Relaxed structures from a DFT study of interstitial H in amorphous In-Zn oxide (In:Zn = 1:5)

They can include metastable forms and reference structures, such as a clean host or a free molecule. Learned potentials proposed many of the starting structures, and made any amorphous part.

A periodic cell (HIn12O78Zn60, charge +1), relaxed in HSE06:
151
Lattice="12.2209 0 0 0 12.2209 0 0 0 12.2209" pbc="T T T"
O 3.116 0.436 0.01
Zn 3.481 5.882 0.304
O 5.634 1.828 0.366
In 4.853 11.607 0.382
Zn 6.478 5.51 0.466
Zn 10.454 6.117 0.476
Zn 3.62 2.231 0.604
O 2.728 3.985 0.612
O 0.192 5.814 0.601
O 0.382 10.124 0.634
O 11.949 0.661 0.711
Zn 10.322 1.962 0.837
Zn 1.474 11.855 0.788
Zn 0.407 3.828 0.966
In 10.73 11.178 0.981
O 9.177 0.323 1.131
O 8.411 5.784 1.131
O 10.37 7.975 1.11
In 4.929 8.471 1.322
Zn 1.196 8.561 1.334
O 7.07 9.088 1.278
O 2.911 7.609 1.375
Zn 8.412 7.745 1.636
O 5.348 4.764 1.867
O 10.836 3.411 1.959
O 7.983 2.836 2.173
O 4.884 10.566 2.19
In 5.934 2.834 2.283
O 3.804 2.427 2.594
Zn 2.948 4.245 2.607
Zn 9.115 4.508 2.585
Zn 0.199 5.84 2.665
O 1.974 11.794 2.7
Zn 8.547 1.043 2.771
Zn 6.655 10.161 2.93
O 1.004 4.085 2.992
O 0.622 7.758 3.027
O 10.874 10.519 3.006
O 5.634 7.625 3.149
In 10.796 8.199 3.339
O 10.628 6.037 3.439
Zn 2.602 7.544 3.446
Zn 5.152 5.823 3.485
O 8.731 8.658 3.479
Zn 3.455 10.803 3.469
O 7.564 11.772 3.499
Zn 0.253 11.499 3.634
Zn 11.452 2.62 3.709
O 3.159 5.764 3.818
In 2.618 1.373 3.899
Zn 9.127 10.621 3.918
O 9.752 1.61 4.183
O 0.557 1.219 4.271
O 6.236 2.183 4.292
Zn 7.112 7.953 4.378
O 2.955 9.181 4.389
O 8.527 4.606 4.574
O 4.074 0.055 4.719
Zn 6.113 0.24 4.658
Zn 8.084 2.753 4.725
O 6.39 9.737 4.944
Zn 1.208 4.143 4.995
O 5.34 4.899 5.191
Zn 10.349 5.153 5.174
O 2.785 2.995 5.366
Zn 4.826 3.051 5.386
O 11.554 3.634 5.497
O 10.869 8.288 5.546
Zn 4.633 9.132 5.479
O 0.427 10.902 5.508
Zn 3.523 5.649 5.831
O 9.392 11.065 5.812
Zn 7.117 5.153 5.875
O 1.265 5.804 6.037
Zn 1.9 9.824 5.991
Zn 0.923 0.529 6.104
In 9.818 0.83 6.08
O 7.426 7.079 6.059
Zn 0.137 7.265 6.067
O 4.198 7.415 6.395
Zn 11.054 10.073 6.423
O 8.49 2.26 6.65
Zn 9.246 7.577 6.618
O 6.382 12.178 6.572
In 7.484 10.434 6.754
O 3.599 10.225 6.877
In 4.293 0.05 6.954
O 11.555 1.006 7.126
O 4.876 2.167 7.145
O 10.088 5.833 7.09
O 2.362 0.786 7.343
Zn 11.698 2.948 7.345
Zn 5.916 7.319 7.305
O 1.158 8.402 7.338
Zn 9.064 4.076 7.546
Zn 6.759 2.208 7.691
O 7.158 4.291 7.664
O 3.22 4.93 7.711
Zn 2.962 7.973 7.716
O 8.977 9.193 7.737
In 2.959 2.787 7.775
O 6.161 9.209 7.841
Zn 1.221 5.252 7.918
O 11.616 10.459 8.262
O 1.034 3.357 8.416
Zn 4.505 9.92 8.613
Zn 0.07 0.027 8.676
O 10.309 3.278 8.777
O 8.061 11.466 8.823
H 7.928 0.22 8.905
Zn 7.696 8.452 9.042
Zn 0.25 8.824 9.027
O 5.537 6.585 9.087
O 4.613 11.769 9.226
Zn 6.942 5.27 9.325
Zn 3.882 5.77 9.283
O 0.05 5.851 9.347
In 10.255 6.458 9.259
O 8.261 6.668 9.291
O 7.241 1.696 9.527
O 3.582 8.445 9.477
In 9.915 10.55 9.479
Zn 9.302 1.842 9.751
O 10.618 0.391 9.91
O 10.702 8.416 9.854
Zn 6.384 11.29 9.911
O 3.744 2.524 10.018
O 1.294 0.092 10.115
Zn 3.119 0.567 10.092
Zn 11.592 4.019 10.072
Zn 5.356 7.998 10.53
O 6.792 9.332 10.473
Zn 5.784 2.591 10.614
O 2.676 5.568 10.711
Zn 2.284 3.607 10.826
O 0.949 8.347 10.873
Zn 12.177 1.125 11.039
O 6.71 4.348 11.05
O 10.171 5.199 11.008
Zn 0.922 6.386 11.056
Zn 2.651 9.082 11.082
O 0.443 3.045 11.347
Zn 8.594 4.249 11.526
O 9.068 2.406 11.622
O 9.721 10.243 11.596
Zn 11.232 8.786 11.719
O 6.751 11.716 11.8
O 4.195 9.719 11.906
Zn 7.815 10.021 11.999
O 5.189 6.88 12.14
Zn 7.685 1.15 12.209

A periodic cell (HIn12O78Zn60, charge -1), relaxed in r2SCAN:
151
Lattice="12.2209 0 0 0 12.2209 0 0 0 12.2209" pbc="T T T"
Zn 7.626 1.132 0.053
In 4.883 11.524 0.153
Zn 3.514 5.857 0.309
O 5.656 1.784 0.402
Zn 10.397 6.091 0.48
O 2.897 3.955 0.611
Zn 6.573 5.474 0.598
O 0.358 10.187 0.594
O 11.904 0.677 0.734
Zn 3.621 2.145 0.673
O 0.068 5.617 0.673
Zn 1.47 11.821 0.74
In 10.67 11.136 0.85
Zn 10.257 1.908 0.851
O 10.359 7.983 1.042
Zn 0.255 3.683 1.092
O 9.1 0.263 1.157
O 8.451 5.812 1.215
Zn 1.262 8.458 1.187
O 7.055 9.15 1.152
In 4.908 8.477 1.254
O 3.016 7.486 1.458
Zn 8.391 7.814 1.559
O 5.424 4.723 1.969
O 10.756 3.249 2.127
O 4.907 10.598 2.07
O 8 2.784 2.165
In 5.944 2.772 2.349
O 3.807 2.393 2.642
Zn 2.992 4.251 2.588
Zn 9.113 4.476 2.617
Zn 0.226 5.837 2.664
O 1.976 11.817 2.653
Zn 8.589 1.03 2.846
O 1.054 4.079 2.94
O 0.642 7.772 2.948
Zn 6.649 10.156 2.855
O 10.833 10.517 2.922
O 5.733 7.588 3.056
In 10.804 8.211 3.258
O 10.647 6.033 3.447
Zn 2.611 7.519 3.429
O 8.728 8.676 3.4
Zn 3.481 10.808 3.353
Zn 5.16 5.845 3.533
Zn 0.215 11.499 3.491
O 7.492 11.779 3.461
Zn 9.097 10.663 3.831
In 2.577 1.341 3.935
Zn 11.231 2.433 3.893
O 3.169 5.741 3.851
O 0.49 1.185 4.233
Zn 7.148 7.946 4.328
O 3.017 9.183 4.289
O 6.227 2.162 4.37
O 9.602 1.423 4.453
O 8.55 4.549 4.593
Zn 6.072 0.195 4.667
O 4.055 12.219 4.7
Zn 8.079 2.695 4.841
Zn 1.154 4.109 4.926
O 6.394 9.713 4.884
O 5.334 4.888 5.234
Zn 10.36 5.192 5.186
O 0.413 10.842 5.347
O 2.738 2.984 5.361
Zn 4.774 3.046 5.394
O 11.511 3.634 5.475
O 10.865 8.248 5.497
Zn 4.656 9.133 5.453
O 9.325 10.917 5.739
Zn 7.133 5.149 5.836
Zn 3.453 5.662 5.849
Zn 1.929 9.842 5.846
O 1.213 5.763 5.993
O 7.462 7.077 6.019
Zn 0.188 7.297 6.023
Zn 0.748 0.449 6.056
O 4.19 7.407 6.348
Zn 11.058 10.064 6.265
In 9.439 0.615 6.518
Zn 9.28 7.562 6.594
O 6.328 12.089 6.572
O 8.359 2.322 6.781
In 7.48 10.352 6.753
O 3.576 10.142 6.866
In 4.236 12.151 6.978
O 11.402 0.989 7.08
O 4.8 2.124 7.146
O 10.085 5.817 7.135
O 2.274 0.724 7.207
Zn 5.896 7.238 7.245
O 1.228 8.44 7.215
Zn 11.583 2.909 7.29
Zn 9.058 4.108 7.622
Zn 6.615 2.441 7.733
In 2.842 2.724 7.724
O 7.155 4.416 7.69
O 3.151 4.866 7.666
Zn 3.119 8.314 7.698
O 6.148 9.126 7.787
O 8.983 9.082 7.808
Zn 1.165 5.238 7.881
O 11.551 10.609 8.056
O 0.92 3.324 8.356
O 8.382 11.736 8.449
Zn 0.05 0.123 8.645
O 10.248 3.181 8.813
Zn 0.448 9.192 8.856
O 5.531 6.442 9.001
Zn 7.632 8.403 9.045
Zn 3.779 5.797 9.192
Zn 4.984 9.909 9.178
O 4.709 11.836 9.211
In 10.343 6.557 9.28
Zn 7.006 5.289 9.411
O 0.078 5.779 9.382
In 9.908 10.539 9.371
Zn 6.698 12.201 9.447
O 8.324 6.699 9.488
O 3.709 8.362 9.503
O 7.076 1.892 9.569
Zn 9.243 1.652 9.705
H 1.552 10.079 9.72
O 11.038 8.498 9.756
O 1.323 0.435 9.982
O 10.684 0.353 9.994
O 3.757 2.555 10.027
Zn 11.594 3.946 10.037
Zn 3.179 0.597 10.076
O 6.557 9.202 10.413
Zn 5.327 7.691 10.536
Zn 5.665 2.72 10.723
O 2.706 5.516 10.711
Zn 2.449 9.16 10.804
Zn 2.313 3.565 10.913
O 10.181 5.166 10.986
Zn 12.178 1.17 11.082
O 6.735 4.371 11.129
Zn 0.9 6.164 11.161
O 0.451 3.081 11.418
Zn 8.633 4.156 11.382
O 1.031 8.018 11.531
O 9.63 10.162 11.469
O 6.76 11.775 11.47
O 9.054 2.314 11.585
Zn 11.353 8.74 11.681
Zn 7.692 10.037 11.764
O 3.993 9.696 11.876
O 3.112 0.418 12.181
O 5.252 6.779 12.197

A periodic cell (HIn12O78Zn60, charge -1), relaxed in HSE06:
151
Lattice="12.2209 0 0 0 12.2209 0 0 0 12.2209" pbc="T T T"
Zn 7.595 1.163 0.062
In 4.821 11.448 0.167
Zn 3.495 5.85 0.309
O 5.671 1.895 0.388
Zn 10.402 6.096 0.483
O 2.844 3.942 0.614
Zn 6.552 5.459 0.569
O 0.337 10.186 0.618
O 11.891 0.676 0.723
Zn 3.651 2.153 0.657
O 0.075 5.629 0.666
Zn 10.244 1.917 0.828
Zn 1.449 11.83 0.752
In 10.666 11.145 0.883
O 9.099 0.276 1.125
Zn 0.285 3.704 1.053
O 10.354 7.977 1.063
O 8.44 5.799 1.193
Zn 1.25 8.445 1.196
O 7.044 9.13 1.166
In 4.906 8.441 1.273
O 3.011 7.476 1.472
Zn 8.392 7.806 1.572
O 5.408 4.734 1.959
O 10.765 3.286 2.057
O 4.88 10.562 2.078
O 7.986 2.792 2.2
In 5.935 2.802 2.35
O 3.809 2.392 2.634
Zn 2.962 4.23 2.599
Zn 9.113 4.487 2.609
Zn 0.211 5.828 2.66
O 1.968 11.814 2.661
Zn 8.56 1.007 2.804
Zn 6.624 10.151 2.862
O 10.822 10.526 2.943
O 1.022 4.06 2.963
O 0.632 7.762 2.958
O 5.716 7.6 3.083
In 10.803 8.201 3.261
O 10.64 6.031 3.444
Zn 2.605 7.52 3.438
O 8.73 8.657 3.416
Zn 3.465 10.801 3.365
Zn 5.137 5.848 3.525
Zn 0.215 11.499 3.529
O 7.506 11.763 3.466
Zn 11.341 2.507 3.802
In 2.601 1.336 3.923
O 3.151 5.73 3.853
Zn 9.079 10.613 3.865
O 0.531 1.194 4.245
O 9.677 1.492 4.31
O 6.227 2.15 4.35
O 3.008 9.184 4.309
Zn 7.131 7.971 4.359
O 8.551 4.556 4.591
Zn 6.077 0.181 4.678
O 4.049 12.215 4.707
Zn 8.081 2.707 4.771
O 6.407 9.746 4.908
Zn 1.184 4.116 4.955
O 5.33 4.882 5.22
Zn 10.367 5.171 5.177
O 2.754 2.968 5.359
Zn 4.789 3.038 5.4
O 0.406 10.868 5.389
O 11.528 3.623 5.476
O 10.868 8.254 5.482
Zn 4.664 9.166 5.473
Zn 7.123 5.134 5.841
O 9.337 10.979 5.765
Zn 3.476 5.673 5.855
Zn 1.923 9.846 5.851
O 1.212 5.77 6.006
O 7.443 7.051 6.017
Zn 0.189 7.307 6.025
Zn 0.835 0.466 6.072
In 9.644 0.713 6.256
O 4.187 7.426 6.346
Zn 11.044 10.047 6.303
Zn 9.263 7.54 6.577
O 6.321 12.125 6.587
O 8.426 2.259 6.711
In 7.51 10.432 6.839
O 3.572 10.165 6.877
In 4.248 12.159 7.001
O 11.483 1.009 7.078
O 10.1 5.813 7.117
O 4.824 2.128 7.15
Zn 5.892 7.268 7.242
O 1.213 8.454 7.218
O 2.321 0.748 7.259
Zn 11.638 2.93 7.311
Zn 9.084 4.088 7.582
Zn 6.684 2.313 7.687
In 2.894 2.748 7.738
O 7.184 4.33 7.659
O 3.17 4.887 7.677
Zn 3.106 8.336 7.683
O 6.158 9.146 7.774
O 9.005 9.069 7.756
Zn 1.186 5.241 7.89
O 11.514 10.605 8.092
O 0.975 3.332 8.363
O 8.228 11.54 8.639
Zn 0.025 0.105 8.669
O 10.259 3.183 8.796
Zn 0.417 9.185 8.866
O 5.549 6.448 8.991
Zn 7.654 8.427 9.021
Zn 3.78 5.851 9.198
Zn 4.98 9.88 9.163
O 4.676 11.804 9.244
Zn 7.017 5.278 9.338
In 10.338 6.571 9.266
O 0.063 5.791 9.368
O 8.329 6.695 9.407
In 9.887 10.545 9.414
O 3.709 8.314 9.489
O 7.078 1.849 9.563
Zn 6.641 12.155 9.572
Zn 9.213 1.668 9.697
H 1.567 10.054 9.703
O 11.009 8.497 9.777
O 1.295 0.367 10.025
O 10.646 0.37 9.972
O 3.744 2.545 10.022
Zn 11.562 3.976 10.043
Zn 3.147 0.593 10.078
O 6.576 9.198 10.41
Zn 5.363 7.687 10.539
Zn 5.676 2.741 10.694
O 2.698 5.52 10.71
Zn 2.454 9.114 10.795
Zn 2.299 3.575 10.887
O 10.17 5.204 10.974
Zn 12.149 1.174 11.07
O 6.743 4.397 11.08
Zn 0.892 6.181 11.142
O 0.431 3.081 11.384
Zn 8.63 4.184 11.393
O 1.014 8.024 11.539
O 9.634 10.171 11.511
O 9.028 2.338 11.58
O 6.697 11.77 11.585
Zn 11.341 8.764 11.699
Zn 7.68 10.041 11.785
O 3.989 9.631 11.884
O 3.124 0.407 12.198
O 5.236 6.773 12.195

A periodic cell (HIn12O78Zn60, charge -1), relaxed in r2SCAN:
151
Lattice="12.2209 0 0 0 12.2209 0 0 0 12.2209" pbc="T T T"
O 5.292 6.827 0.011
Zn 7.75 1.158 0.117
In 4.877 11.733 0.208
O 5.27 1.762 0.297
Zn 3.541 5.917 0.322
Zn 10.309 6.117 0.387
Zn 3.338 2.153 0.633
O 2.773 4.022 0.64
Zn 6.624 5.487 0.607
O 0.005 5.704 0.638
O 12.002 0.702 0.684
O 0.372 10.175 0.718
Zn 10.346 1.882 0.819
In 10.734 11.134 0.855
Zn 1.481 11.764 0.859
O 10.339 8.012 1.028
Zn 0.2 3.774 1.08
O 9.234 0.232 1.236
Zn 1.262 8.452 1.161
In 4.936 8.568 1.235
O 7.072 9.246 1.186
O 8.454 5.903 1.293
O 3.024 7.558 1.447
Zn 8.38 7.89 1.584
O 7.732 2.41 1.692
O 5.417 4.698 1.926
O 10.639 3.295 2.108
O 4.918 10.741 2.117
In 5.782 2.699 2.237
O 3.662 2.394 2.615
Zn 2.902 4.269 2.604
Zn 0.208 5.891 2.648
Zn 9.285 4.748 2.679
O 1.992 11.808 2.742
Zn 8.538 1.058 2.84
O 0.631 7.79 2.94
Zn 6.643 10.238 2.867
O 0.957 4.113 2.951
O 5.711 7.582 3.028
O 10.836 10.503 2.966
In 10.801 8.25 3.275
Zn 2.612 7.55 3.413
O 8.723 8.701 3.441
Zn 3.525 10.826 3.437
Zn 5.143 5.821 3.481
O 10.651 6.069 3.513
Zn 0.213 11.471 3.52
O 7.486 11.813 3.552
O 3.146 5.757 3.84
Zn 9.098 10.707 3.835
Zn 11.168 2.465 3.887
In 2.517 1.333 3.969
O 0.412 1.185 4.225
O 6.171 2.205 4.296
Zn 7.112 7.936 4.299
O 2.993 9.193 4.313
O 9.517 1.502 4.445
O 8.521 4.58 4.537
Zn 6.059 0.264 4.746
O 4.033 0.049 4.798
Zn 7.998 2.748 4.84
Zn 1.108 4.128 4.949
O 6.334 9.701 4.857
O 5.315 4.891 5.21
Zn 10.342 5.217 5.265
O 2.652 2.943 5.39
Zn 4.703 3.064 5.373
O 0.431 10.842 5.364
O 11.467 3.638 5.481
O 10.84 8.265 5.532
Zn 4.618 9.105 5.473
Zn 7.111 5.202 5.821
Zn 3.437 5.699 5.841
O 9.277 10.968 5.761
Zn 1.926 9.836 5.914
O 1.158 5.79 5.982
O 7.437 7.133 6.035
Zn 0.637 0.475 6.054
Zn 0.188 7.357 6.075
Zn 11.02 10.107 6.223
O 4.193 7.412 6.388
In 9.361 0.67 6.555
Zn 9.248 7.614 6.643
In 7.41 10.274 6.643
O 6.362 12.07 6.654
O 8.24 2.37 6.762
O 3.588 10.158 6.874
O 11.335 0.968 7.122
O 4.714 2.087 7.102
In 4.208 12.151 7.052
O 10.019 5.834 7.158
Zn 11.581 2.874 7.28
Zn 5.875 7.209 7.327
O 1.292 8.417 7.282
O 2.084 0.652 7.429
O 3.112 4.854 7.592
Zn 8.992 4.076 7.667
O 7.112 4.503 7.69
Zn 6.508 2.543 7.76
In 2.794 2.719 7.787
Zn 3.186 8.309 7.797
O 6.139 9.12 7.825
O 8.932 9.212 7.832
Zn 1.182 5.286 7.886
O 11.581 10.569 7.982
O 0.87 3.364 8.374
Zn 0.42 12.118 8.635
O 8.634 12.103 8.703
O 10.238 3.15 8.792
Zn 0.496 9.217 8.882
O 5.442 6.381 9.053
Zn 7.625 8.483 9.1
Zn 3.942 5.221 9.284
In 10.329 6.561 9.276
Zn 5.065 9.986 9.266
O 4.653 11.881 9.259
O 0.066 5.809 9.386
O 8.314 6.766 9.449
In 10.012 10.553 9.351
Zn 6.738 0.149 9.533
Zn 7.016 5.345 9.462
Zn 9.657 1.411 9.621
O 6.809 2.042 9.582
O 3.731 8.552 9.576
O 11.037 8.509 9.736
O 1.591 10.668 9.741
O 3.771 3.196 9.853
O 11.201 0.231 9.991
H 1.605 1.153 9.978
Zn 11.59 3.967 9.994
Zn 2.831 12.161 10.056
Zn 5.221 7.665 10.521
O 6.539 9.21 10.483
O 2.719 5.685 10.747
Zn 5.512 2.804 10.766
Zn 2.238 3.738 10.934
O 10.107 5.121 10.939
Zn 2.496 9.326 10.897
Zn 0.259 1.199 11.073
Zn 0.914 6.286 11.13
Zn 8.641 3.904 11.178
O 6.794 4.39 11.168
O 9.249 2.129 11.417
O 0.426 3.14 11.422
O 1.014 8.159 11.447
O 9.652 10.224 11.442
O 6.808 11.88 11.525
Zn 11.307 8.751 11.668
Zn 7.698 10.113 11.771
O 4.045 9.861 11.959
O 2.928 0.388 12.099

A periodic cell (HIn12O78Zn60, charge -1), relaxed in HSE06:
151
Lattice="12.2209 0 0 0 12.2209 0 0 0 12.2209" pbc="T T T"
O 5.288 6.83 0.01
Zn 7.752 1.151 0.123
In 4.874 11.725 0.219
O 5.272 1.754 0.308
Zn 3.531 5.93 0.31
Zn 10.306 6.128 0.386
Zn 3.352 2.146 0.647
O 2.788 4.019 0.639
Zn 6.619 5.482 0.602
O 0 5.713 0.634
O 11.997 0.696 0.682
O 0.358 10.176 0.709
Zn 10.336 1.876 0.826
In 10.736 11.137 0.862
Zn 1.472 11.768 0.867
O 10.34 8.02 1.027
Zn 0.191 3.787 1.079
O 9.242 0.225 1.24
Zn 1.245 8.446 1.158
In 4.941 8.561 1.23
O 7.07 9.237 1.183
O 8.456 5.899 1.292
O 3.025 7.574 1.441
Zn 8.388 7.89 1.587
O 7.717 2.387 1.702
O 5.436 4.687 1.935
O 10.639 3.293 2.107
O 4.915 10.736 2.112
In 5.781 2.699 2.241
O 3.665 2.389 2.625
Zn 2.893 4.26 2.608
Zn 0.194 5.897 2.644
Zn 9.283 4.754 2.69
O 1.988 11.814 2.745
Zn 8.52 1.033 2.841
O 0.953 4.125 2.95
O 0.623 7.794 2.939
Zn 6.63 10.221 2.868
O 5.715 7.587 3.024
O 10.837 10.502 2.965
In 10.801 8.252 3.276
Zn 2.612 7.559 3.402
O 8.729 8.696 3.441
Zn 3.521 10.832 3.431
Zn 5.137 5.824 3.473
O 10.645 6.08 3.516
Zn 0.215 11.47 3.538
O 7.483 11.787 3.554
O 3.148 5.763 3.832
Zn 9.1 10.691 3.85
Zn 11.166 2.455 3.893
In 2.521 1.332 3.971
O 0.428 1.188 4.233
O 6.175 2.2 4.289
Zn 7.115 7.937 4.305
O 2.995 9.199 4.313
O 9.512 1.491 4.436
O 8.523 4.571 4.545
Zn 6.056 0.262 4.743
O 4.024 0.053 4.796
Zn 8.003 2.74 4.843
Zn 1.105 4.125 4.949
O 6.339 9.692 4.868
O 5.315 4.89 5.205
Zn 10.347 5.209 5.264
O 2.655 2.941 5.377
Zn 4.704 3.062 5.371
O 0.427 10.845 5.377
O 11.465 3.63 5.484
O 10.841 8.269 5.528
Zn 4.614 9.11 5.479
Zn 7.107 5.199 5.823
Zn 3.446 5.701 5.839
O 9.271 10.977 5.771
Zn 1.932 9.843 5.912
O 1.141 5.79 5.978
O 7.433 7.125 6.035
Zn 0.637 0.474 6.064
Zn 0.193 7.371 6.082
Zn 11.015 10.107 6.237
O 4.188 7.417 6.393
In 9.371 0.672 6.542
Zn 9.241 7.614 6.647
In 7.406 10.281 6.642
O 6.351 12.059 6.646
O 8.249 2.354 6.76
O 3.592 10.174 6.872
O 11.326 0.965 7.114
O 4.712 2.083 7.101
In 4.211 12.156 7.051
O 10.027 5.84 7.156
Zn 11.585 2.863 7.289
Zn 5.868 7.218 7.327
O 1.29 8.431 7.286
O 2.098 0.658 7.426
O 3.109 4.844 7.586
Zn 8.999 4.075 7.659
O 7.121 4.488 7.687
Zn 6.516 2.533 7.764
In 2.802 2.717 7.789
Zn 3.184 8.33 7.794
O 6.151 9.123 7.821
O 8.932 9.23 7.823
Zn 1.177 5.268 7.874
O 11.575 10.574 7.996
O 0.883 3.354 8.364
Zn 0.432 12.111 8.654
O 8.633 12.101 8.713
O 10.238 3.154 8.793
Zn 0.485 9.221 8.888
O 5.437 6.377 9.052
Zn 7.639 8.487 9.089
Zn 3.932 5.221 9.277
In 10.33 6.564 9.273
Zn 5.072 9.978 9.263
O 4.66 11.872 9.25
Zn 7.014 5.351 9.449
O 0.056 5.806 9.374
O 8.323 6.761 9.404
In 10.012 10.573 9.352
Zn 6.736 0.15 9.551
Zn 9.656 1.414 9.622
O 6.798 2.037 9.586
O 3.739 8.55 9.574
O 11.023 8.504 9.736
O 1.598 10.663 9.746
O 3.77 3.199 9.854
O 11.203 0.242 9.987
H 1.616 1.161 9.968
Zn 11.582 3.977 9.996
Zn 2.845 12.15 10.063
Zn 5.236 7.667 10.516
O 6.557 9.206 10.473
O 2.708 5.686 10.744
Zn 5.512 2.807 10.771
Zn 2.239 3.745 10.938
O 10.098 5.142 10.931
Zn 2.511 9.319 10.896
Zn 0.251 1.208 11.075
Zn 0.906 6.299 11.114
Zn 8.65 3.906 11.189
O 6.805 4.395 11.159
O 9.243 2.129 11.422
O 0.42 3.147 11.42
O 1.014 8.166 11.442
O 9.66 10.242 11.438
O 6.793 11.875 11.542
Zn 11.309 8.775 11.663
Zn 7.695 10.114 11.775
O 4.064 9.856 11.961
O 2.935 0.377 12.104
